Relaxed structures from a DFT study of P at the Σ9 (114)[1-10] symmetric tilt grain boundary in bcc Mo

They can include metastable forms and reference structures, such as a clean host or a free molecule. Learned potentials proposed many of the starting structures, and made any amorphous part.

A periodic cell (143 Mo and 1 P atoms), relaxed in r2SCAN with the first 20 atoms held:
144
Lattice="8.9117 0 0 0 9.4523 0 0 0 27.2938" pbc="T T T"
Mo 1.114 3.699 0.082
Mo 5.57 3.699 0.082
Mo 3.342 8.425 0.082
Mo 7.798 8.425 0.082
Mo 1.114 1.07 0.304
Mo 5.57 1.07 0.304
Mo 3.342 5.796 0.304
Mo 7.798 5.796 0.304
Mo 3.342 3.192 1.466
Mo 7.798 3.192 1.466
Mo 1.114 7.918 1.466
Mo 5.57 7.918 1.466
Mo 3.342 0.528 25.355
Mo 7.798 0.528 25.355
Mo 1.114 5.255 25.355
Mo 5.57 5.255 25.355
Mo 3.342 3.078 26.033
Mo 7.798 3.078 26.033
Mo 1.114 7.804 26.033
Mo 5.57 7.804 26.033
Mo 3.343 0.625 2.097
Mo 7.798 0.625 2.097
Mo 1.115 5.349 2.099
Mo 5.571 5.35 2.097
Mo 1.116 2.661 2.873
Mo 5.571 2.661 2.872
Mo 3.342 7.388 2.872
Mo 7.8 7.388 2.872
Mo 1.116 0.061 3.569
Mo 5.571 0.061 3.568
Mo 3.344 4.786 3.568
Mo 7.8 4.785 3.567
Mo 3.342 2.129 4.364
Mo 7.8 2.129 4.364
Mo 1.116 6.856 4.362
Mo 5.571 6.855 4.362
Mo 1.116 4.252 5.07
Mo 5.572 4.253 5.065
Mo 3.343 8.979 5.065
Mo 7.801 8.979 5.065
Mo 1.115 1.619 5.839
Mo 5.572 1.621 5.832
Mo 3.343 6.348 5.834
Mo 7.8 6.348 5.834
Mo 3.344 3.731 6.548
Mo 7.799 3.731 6.547
Mo 5.571 8.461 6.548
Mo 1.116 8.458 6.552
Mo 3.341 1.087 7.347
Mo 7.802 1.088 7.346
Mo 1.115 5.811 7.34
Mo 5.571 5.815 7.341
Mo 1.115 3.196 8.065
Mo 5.571 3.2 8.051
Mo 3.34 7.928 8.05
Mo 7.801 7.929 8.05
Mo 1.114 0.563 8.825
Mo 5.57 0.578 8.81
Mo 3.342 5.298 8.81
Mo 7.798 5.298 8.81
Mo 3.338 2.691 9.53
Mo 7.803 2.691 9.529
Mo 1.115 7.415 9.524
Mo 5.571 7.422 9.515
Mo 3.336 0.029 10.324
Mo 7.806 0.03 10.324
Mo 1.115 4.761 10.313
Mo 5.57 4.764 10.312
Mo 1.115 2.156 11.038
Mo 5.572 2.164 11.009
Mo 3.33 6.901 11.016
Mo 7.811 6.901 11.016
Mo 3.342 4.185 11.748
Mo 7.799 4.186 11.747
Mo 5.571 8.926 11.728
Mo 1.114 8.963 11.878
Mo 3.309 1.619 12.413
Mo 7.832 1.621 12.414
Mo 1.116 6.37 12.402
Mo 5.571 6.385 12.386
P 1.114 1.139 13.746
Mo 5.571 1.055 13.735
Mo 3.347 5.753 13.739
Mo 7.796 5.753 13.738
Mo 1.114 3.64 13.803
Mo 5.569 3.676 13.853
Mo 3.305 8.42 13.86
Mo 7.832 8.419 13.853
Mo 3.321 1.555 15.082
Mo 7.819 1.554 15.082
Mo 1.115 6.296 15.104
Mo 5.57 6.326 15.098
Mo 1.114 8.89 15.598
Mo 3.345 4.127 15.723
Mo 7.793 4.128 15.722
Mo 5.57 8.867 15.736
Mo 1.114 2.085 16.446
Mo 5.57 2.095 16.491
Mo 3.331 6.826 16.487
Mo 7.809 6.826 16.486
Mo 1.114 4.685 17.184
Mo 5.569 4.69 17.181
Mo 3.338 9.411 17.171
Mo 7.803 9.411 17.171
Mo 3.338 2.615 17.97
Mo 7.802 2.615 17.969
Mo 1.115 7.336 17.977
Mo 5.571 7.345 17.982
Mo 1.114 0.482 18.667
Mo 5.57 0.496 18.679
Mo 3.341 5.215 18.681
Mo 7.8 5.215 18.681
Mo 1.115 3.109 19.426
Mo 5.571 3.114 19.441
Mo 3.341 7.843 19.445
Mo 7.8 7.843 19.444
Mo 3.34 1.003 20.153
Mo 7.802 1.003 20.153
Mo 1.115 5.725 20.161
Mo 5.571 5.729 20.158
Mo 3.343 3.643 20.956
Mo 7.799 3.643 20.956
Mo 1.115 8.369 20.951
Mo 5.572 8.373 20.954
Mo 1.115 1.526 21.657
Mo 5.571 1.527 21.663
Mo 3.343 6.255 21.663
Mo 7.799 6.255 21.663
Mo 1.115 4.15 22.413
Mo 5.571 4.152 22.419
Mo 3.342 8.879 22.419
Mo 7.8 8.879 22.419
Mo 3.342 2.027 23.137
Mo 7.799 2.027 23.138
Mo 1.115 6.754 23.139
Mo 5.571 6.755 23.138
Mo 3.343 4.686 23.932
Mo 7.799 4.686 23.931
Mo 1.115 9.412 23.928
Mo 5.571 9.412 23.93
Mo 1.115 2.561 24.639
Mo 5.571 2.56 24.641
Mo 3.343 7.287 24.64
Mo 7.8 7.287 24.64

A slab (143 Mo and 1 P atoms), relaxed in r2SCAN with the first 20 atoms held:
144
Lattice="8.9117 0 0 0 9.4523 0 0 0 38.85" pbc="T T F"
Mo 3.34 0.533 18.124
Mo 7.796 0.533 18.124
Mo 1.112 5.259 18.124
Mo 5.568 5.259 18.124
Mo 3.34 3.082 18.81
Mo 7.796 3.082 18.81
Mo 1.112 7.808 18.81
Mo 5.568 7.808 18.81
Mo 1.112 3.729 20.151
Mo 5.568 3.729 20.151
Mo 3.34 8.455 20.151
Mo 7.796 8.455 20.151
Mo 1.112 1.107 20.379
Mo 5.568 1.107 20.379
Mo 3.34 5.833 20.379
Mo 7.796 5.833 20.379
Mo 3.34 3.213 21.536
Mo 7.796 3.213 21.536
Mo 1.112 7.939 21.536
Mo 5.568 7.939 21.536
Mo 5.564 1.071 6.5
Mo 3.348 5.798 6.494
Mo 7.784 5.798 6.495
P 1.109 1.118 6.762
Mo 5.564 3.547 7.143
Mo 3.318 8.22 7.13
Mo 7.813 8.22 7.129
Mo 1.107 3.57 7.179
Mo 5.564 6.261 7.747
Mo 3.386 1.512 7.763
Mo 7.741 1.511 7.763
Mo 1.109 6.216 7.755
Mo 5.565 8.867 8.437
Mo 3.333 4.163 8.459
Mo 7.799 4.164 8.46
Mo 1.109 8.829 8.516
Mo 1.11 2.072 9.255
Mo 5.565 2.093 9.29
Mo 3.34 6.815 9.283
Mo 7.79 6.815 9.284
Mo 1.109 4.709 10.013
Mo 5.564 4.691 10.006
Mo 3.345 9.429 10.006
Mo 7.784 9.43 10.006
Mo 3.332 2.577 10.749
Mo 5.566 7.3 10.747
Mo 7.799 2.578 10.751
Mo 1.109 7.302 10.756
Mo 1.11 0.462 11.479
Mo 5.565 0.466 11.468
Mo 3.336 5.187 11.477
Mo 7.796 5.187 11.477
Mo 1.111 3.085 12.226
Mo 5.566 3.094 12.242
Mo 3.335 7.82 12.248
Mo 7.796 7.82 12.247
Mo 3.34 0.997 12.961
Mo 7.793 0.997 12.96
Mo 1.11 5.718 12.976
Mo 5.566 5.724 12.964
Mo 3.341 3.631 13.728
Mo 7.792 3.631 13.729
Mo 1.111 8.357 13.722
Mo 5.567 8.361 13.725
Mo 5.567 1.52 14.45
Mo 3.341 6.247 14.449
Mo 7.793 6.246 14.449
Mo 1.111 1.522 14.451
Mo 1.112 4.142 15.196
Mo 5.568 4.143 15.201
Mo 3.339 8.87 15.206
Mo 7.796 8.87 15.206
Mo 3.34 2.023 15.926
Mo 7.796 2.023 15.926
Mo 1.112 6.749 15.932
Mo 5.568 6.748 15.928
Mo 3.341 4.678 16.706
Mo 7.797 4.678 16.706
Mo 1.113 9.405 16.702
Mo 5.569 9.403 16.702
Mo 1.113 2.557 17.428
Mo 5.569 2.557 17.425
Mo 3.34 7.284 17.422
Mo 7.798 7.284 17.422
Mo 3.34 0.647 22.167
Mo 7.796 0.647 22.167
Mo 1.112 5.372 22.167
Mo 5.568 5.373 22.167
Mo 1.113 2.683 22.931
Mo 5.569 2.683 22.932
Mo 3.341 7.409 22.931
Mo 7.797 7.409 22.931
Mo 1.113 0.083 23.63
Mo 5.569 0.083 23.63
Mo 3.341 4.809 23.63
Mo 7.796 4.809 23.63
Mo 3.339 2.154 24.423
Mo 7.795 2.154 24.423
Mo 1.111 6.88 24.423
Mo 5.567 6.88 24.423
Mo 1.111 4.277 25.135
Mo 5.567 4.277 25.135
Mo 3.339 9.003 25.135
Mo 7.795 9.003 25.135
Mo 1.111 1.645 25.884
Mo 5.567 1.645 25.884
Mo 3.339 6.372 25.884
Mo 7.795 6.371 25.884
Mo 3.339 3.755 26.596
Mo 7.795 3.755 26.596
Mo 1.111 8.481 26.596
Mo 5.567 8.481 26.596
Mo 3.339 1.112 27.387
Mo 7.795 1.112 27.387
Mo 1.111 5.838 27.387
Mo 5.567 5.838 27.387
Mo 1.11 3.228 28.104
Mo 5.566 3.228 28.104
Mo 3.338 7.954 28.104
Mo 7.794 7.954 28.104
Mo 1.109 0.616 28.847
Mo 5.565 0.616 28.847
Mo 3.337 5.342 28.847
Mo 7.793 5.342 28.847
Mo 3.339 2.734 29.561
Mo 7.794 2.734 29.561
Mo 1.111 7.46 29.561
Mo 5.566 7.46 29.561
Mo 3.338 0.068 30.401
Mo 7.794 0.068 30.401
Mo 1.111 4.794 30.401
Mo 5.566 4.794 30.401
Mo 1.11 2.153 31.093
Mo 5.566 2.153 31.093
Mo 3.338 6.88 31.093
Mo 7.794 6.88 31.093
Mo 3.337 4.171 31.712
Mo 7.793 4.17 31.712
Mo 1.109 8.897 31.712
Mo 5.565 8.897 31.712
Mo 3.338 1.712 32.355
Mo 7.794 1.712 32.355
Mo 1.11 6.439 32.355
Mo 5.566 6.439 32.355

A slab (144 Mo and 1 P atoms), relaxed in r2SCAN with the first 20 atoms held:
145
Lattice="8.9117 0 0 0 9.4523 0 0 0 38.85" pbc="T T F"
Mo 3.34 0.533 18.124
Mo 7.796 0.533 18.124
Mo 1.112 5.259 18.124
Mo 5.568 5.259 18.124
Mo 3.34 3.082 18.81
Mo 7.796 3.082 18.81
Mo 1.112 7.808 18.81
Mo 5.568 7.808 18.81
Mo 1.112 3.729 20.151
Mo 5.568 3.729 20.151
Mo 3.34 8.455 20.151
Mo 7.796 8.455 20.151
Mo 1.112 1.107 20.379
Mo 5.568 1.107 20.379
Mo 3.34 5.833 20.379
Mo 7.796 5.833 20.379
Mo 3.34 3.213 21.536
Mo 7.796 3.213 21.536
Mo 1.112 7.939 21.536
Mo 5.568 7.939 21.536
P 3.338 3.187 5.972
Mo 1.07 1.086 6.477
Mo 5.608 1.086 6.476
Mo 3.339 5.651 6.497
Mo 7.795 5.707 6.492
Mo 1.122 3.559 7.096
Mo 5.554 3.559 7.094
Mo 7.793 8.253 7.127
Mo 3.338 8.261 7.156
Mo 7.793 1.515 7.729
Mo 3.338 1.45 7.782
Mo 1.094 6.229 7.767
Mo 5.581 6.23 7.766
Mo 1.101 8.87 8.441
Mo 5.576 8.869 8.441
Mo 3.339 4.144 8.488
Mo 7.794 4.162 8.483
Mo 1.104 2.075 9.298
Mo 5.574 2.075 9.298
Mo 3.338 6.82 9.258
Mo 7.794 6.813 9.277
Mo 1.103 4.682 10.004
Mo 5.572 4.682 10.005
Mo 3.338 9.404 10.021
Mo 7.794 9.408 9.995
Mo 7.794 2.57 10.743
Mo 1.109 7.303 10.743
Mo 5.569 7.303 10.742
Mo 3.339 2.56 10.754
Mo 1.107 0.454 11.471
Mo 5.571 0.454 11.471
Mo 3.339 5.182 11.467
Mo 7.795 5.188 11.481
Mo 1.113 3.093 12.25
Mo 3.339 7.816 12.245
Mo 7.795 7.815 12.246
Mo 5.566 3.094 12.25
Mo 3.339 0.998 12.96
Mo 7.795 0.995 12.957
Mo 1.111 5.717 12.963
Mo 5.567 5.718 12.963
Mo 3.339 3.631 13.726
Mo 7.795 3.628 13.726
Mo 1.111 8.357 13.725
Mo 5.568 8.357 13.724
Mo 1.111 1.518 14.446
Mo 5.568 1.518 14.446
Mo 3.34 6.245 14.446
Mo 7.796 6.247 14.451
Mo 1.113 4.144 15.206
Mo 5.567 4.144 15.206
Mo 3.34 8.867 15.206
Mo 7.796 8.867 15.204
Mo 3.341 2.019 15.927
Mo 7.796 2.02 15.927
Mo 1.112 6.747 15.925
Mo 5.569 6.747 15.925
Mo 3.341 4.677 16.701
Mo 7.797 4.676 16.702
Mo 1.112 9.402 16.704
Mo 5.569 9.402 16.704
Mo 1.113 2.556 17.424
Mo 5.569 2.556 17.424
Mo 3.341 7.282 17.424
Mo 7.797 7.283 17.426
Mo 3.34 0.647 22.167
Mo 7.796 0.647 22.167
Mo 1.112 5.373 22.167
Mo 5.568 5.373 22.167
Mo 1.113 2.684 22.931
Mo 5.569 2.684 22.931
Mo 3.341 7.41 22.932
Mo 7.797 7.41 22.932
Mo 1.113 0.084 23.63
Mo 5.568 0.084 23.63
Mo 3.341 4.81 23.63
Mo 7.796 4.81 23.63
Mo 3.339 2.155 24.423
Mo 7.795 2.155 24.423
Mo 1.111 6.881 24.423
Mo 5.567 6.882 24.423
Mo 1.111 4.279 25.135
Mo 5.567 4.279 25.135
Mo 3.339 9.005 25.135
Mo 7.795 9.005 25.135
Mo 1.111 1.648 25.885
Mo 5.567 1.648 25.885
Mo 3.339 6.374 25.885
Mo 7.795 6.374 25.885
Mo 3.339 3.757 26.596
Mo 7.795 3.757 26.596
Mo 1.111 8.484 26.596
Mo 5.567 8.484 26.596
Mo 3.339 1.115 27.388
Mo 7.795 1.115 27.388
Mo 1.111 5.841 27.388
Mo 5.567 5.841 27.388
Mo 1.111 3.231 28.104
Mo 5.566 3.231 28.104
Mo 3.338 7.957 28.105
Mo 7.794 7.957 28.104
Mo 1.11 0.619 28.847
Mo 5.566 0.619 28.847
Mo 3.338 5.345 28.847
Mo 7.793 5.345 28.847
Mo 3.339 2.737 29.561
Mo 7.795 2.737 29.561
Mo 1.111 7.463 29.561
Mo 5.567 7.463 29.561
Mo 3.339 0.072 30.401
Mo 7.795 0.072 30.401
Mo 1.111 4.798 30.401
Mo 5.567 4.798 30.401
Mo 1.111 2.157 31.093
Mo 5.566 2.157 31.093
Mo 3.338 6.883 31.093
Mo 7.794 6.883 31.093
Mo 3.337 4.175 31.713
Mo 7.793 4.175 31.713
Mo 1.109 8.901 31.713
Mo 5.565 8.901 31.713
Mo 3.338 1.717 32.356
Mo 7.794 1.717 32.356
Mo 1.11 6.443 32.356
Mo 5.566 6.443 32.356

A slab (144 Mo and 1 P atoms), relaxed in r2SCAN with the first 20 atoms held:
145
Lattice="8.9117 0 0 0 9.4523 0 0 0 38.85" pbc="T T F"
Mo 3.34 0.533 18.124
Mo 7.796 0.533 18.124
Mo 1.112 5.259 18.124
Mo 5.568 5.259 18.124
Mo 3.34 3.082 18.81
Mo 7.796 3.082 18.81
Mo 1.112 7.808 18.81
Mo 5.568 7.808 18.81
Mo 1.112 3.729 20.151
Mo 5.568 3.729 20.151
Mo 3.34 8.455 20.151
Mo 7.796 8.455 20.151
Mo 1.112 1.107 20.379
Mo 5.568 1.107 20.379
Mo 3.34 5.833 20.379
Mo 7.796 5.833 20.379
Mo 3.34 3.213 21.536
Mo 7.796 3.213 21.536
Mo 1.112 7.939 21.536
Mo 5.568 7.939 21.536
Mo 1.112 1.049 6.497
Mo 5.568 1.049 6.497
Mo 3.34 5.775 6.497
Mo 7.796 5.775 6.497
Mo 1.11 3.507 7.137
Mo 5.566 3.507 7.137
Mo 3.338 8.234 7.137
Mo 7.794 8.233 7.137
Mo 3.338 1.495 7.759
Mo 7.794 1.495 7.759
Mo 1.11 6.221 7.759
Mo 5.566 6.221 7.759
Mo 3.339 4.135 8.454
Mo 7.795 4.135 8.454
Mo 1.111 8.862 8.454
Mo 5.567 8.862 8.454
Mo 1.111 2.074 9.287
Mo 5.567 2.074 9.287
Mo 3.339 6.801 9.287
Mo 7.795 6.801 9.287
Mo 1.11 4.682 10.006
Mo 5.566 4.682 10.006
Mo 3.338 9.408 10.006
Mo 7.794 9.408 10.006
Mo 3.339 2.569 10.75
Mo 7.795 2.569 10.75
Mo 1.111 7.295 10.75
Mo 5.567 7.295 10.75
Mo 1.111 0.455 11.474
Mo 5.567 0.455 11.474
Mo 3.339 5.181 11.474
Mo 7.795 5.181 11.474
Mo 1.111 3.088 12.248
Mo 5.567 3.088 12.248
Mo 3.339 7.814 12.248
Mo 7.795 7.814 12.248
Mo 3.339 0.99 12.961
Mo 7.795 0.99 12.961
Mo 1.111 5.716 12.961
Mo 5.567 5.716 12.961
Mo 3.339 3.627 13.724
Mo 7.795 3.627 13.724
Mo 1.111 8.354 13.724
Mo 5.567 8.354 13.724
Mo 1.112 1.516 14.448
Mo 5.567 1.516 14.448
Mo 3.34 6.242 14.447
Mo 7.796 6.242 14.447
Mo 1.112 4.14 15.204
Mo 5.568 4.14 15.204
Mo 3.34 8.866 15.204
Mo 7.796 8.866 15.204
Mo 3.341 2.019 15.926
Mo 7.796 2.019 15.926
Mo 1.113 6.745 15.926
Mo 5.569 6.745 15.926
Mo 3.341 4.676 16.703
Mo 7.797 4.676 16.703
Mo 1.113 9.402 16.703
Mo 5.569 9.402 16.703
Mo 1.113 2.556 17.425
Mo 5.569 2.556 17.424
Mo 3.341 7.282 17.424
Mo 7.797 7.282 17.424
Mo 3.34 0.649 22.167
Mo 7.796 0.649 22.167
Mo 1.112 5.374 22.163
Mo 5.568 5.373 22.165
Mo 1.113 2.686 22.935
Mo 5.569 2.685 22.933
Mo 3.341 7.411 22.93
Mo 7.796 7.411 22.931
Mo 1.112 0.086 23.627
Mo 5.568 0.085 23.629
Mo 3.341 4.811 23.631
Mo 7.796 4.811 23.63
Mo 3.338 2.156 24.424
Mo 7.796 2.156 24.424
Mo 1.111 6.883 24.425
Mo 5.567 6.881 24.423
Mo 1.112 4.279 25.13
Mo 5.567 4.279 25.131
Mo 3.34 9.006 25.134
Mo 7.795 9.006 25.134
Mo 1.111 1.644 25.891
Mo 5.567 1.649 25.884
Mo 3.339 6.374 25.884
Mo 7.795 6.374 25.884
Mo 3.337 3.756 26.599
Mo 7.797 3.756 26.599
Mo 1.111 8.485 26.587
Mo 5.567 8.484 26.595
Mo 3.339 1.115 27.39
Mo 7.795 1.114 27.391
Mo 1.111 5.843 27.389
Mo 5.567 5.843 27.39
Mo 1.11 3.234 28.108
Mo 5.566 3.235 28.096
Mo 3.336 7.955 28.103
Mo 7.796 7.955 28.103
Mo 5.566 0.622 28.841
Mo 1.11 0.607 28.87
Mo 3.344 5.347 28.852
Mo 7.788 5.347 28.852
Mo 1.111 7.448 29.544
Mo 3.353 2.74 29.578
Mo 7.78 2.74 29.578
Mo 5.566 7.467 29.558
Mo 3.33 0.058 30.389
Mo 7.802 0.057 30.39
Mo 1.111 4.815 30.391
Mo 5.566 4.805 30.407
Mo 1.11 2.203 31.061
Mo 5.566 2.155 31.07
Mo 3.338 6.889 31.085
Mo 7.795 6.889 31.085
Mo 3.363 4.175 31.722
Mo 7.767 4.175 31.721
Mo 5.566 8.97 31.715
Mo 1.109 8.892 31.795
Mo 5.567 6.479 32.347
Mo 3.287 1.686 32.396
Mo 7.846 1.687 32.397
Mo 1.112 6.449 32.363
P 1.111 1.31 33.453
